Relaxed crystal structures

SrHg2Sn2 (C2/m), relaxed in r2SCAN:
{"group": "C2/m", "cell": {"a": 12.874, "b": 4.96, "c": 10.08, "beta": 118.21}, "sites": [["Sr", "4i", 0.1745, 0, 0.2165], ["Hg", "4i", 0.1555, 0, 0.8573], ["Hg", "4i", 0.3917, 0, 0.5912], ["Sn", "4i", 0.1253, 0, 0.5572], ["Sn", "4i", 0.4384, 0, 0.0903]]}

SrIn2Sn2 (C2/m), relaxed in r2SCAN:
{"group": "I2/m", "cell": {"a": 8.684, "b": 4.385, "c": 7.713, "beta": 93.81}, "sites": [["Sr", "2a", 0, 0, 0], ["In", "4i", 0.1731, 0, 0.4186], ["Sn", "4i", 0.6204, 0, 0.1962]]}

MgIn2Sn2 (C2/m), relaxed in r2SCAN:
{"group": "I2/m", "cell": {"a": 7.822, "b": 4.413, "c": 7.382, "beta": 86.72}, "sites": [["Mg", "2a", 0, 0, 0], ["In", "4i", 0.2021, 0, 0.3948], ["Sn", "4i", 0.6088, 0, 0.2021]]}

PdIn2Sn2 (P4bm), relaxed in PBE:
{"group": "P4bm", "cell": {"a": 6.506, "c": 5.778}, "sites": [["Pd", "2a", 0, 0, 0], ["In", "4c", 0.1785, 0.6785, 0.2671], ["Sn", "4c", 0.326, 0.826, 0.7491]]}

PdIn2Sn2 (P4bm), relaxed in r2SCAN:
{"group": "P4bm", "cell": {"a": 6.42, "c": 5.864}, "sites": [["Pd", "2a", 0, 0, 0], ["In", "4c", 0.2509, 0.7509, 0.2765], ["Sn", "4c", 0.3331, 0.8331, 0.759]]}
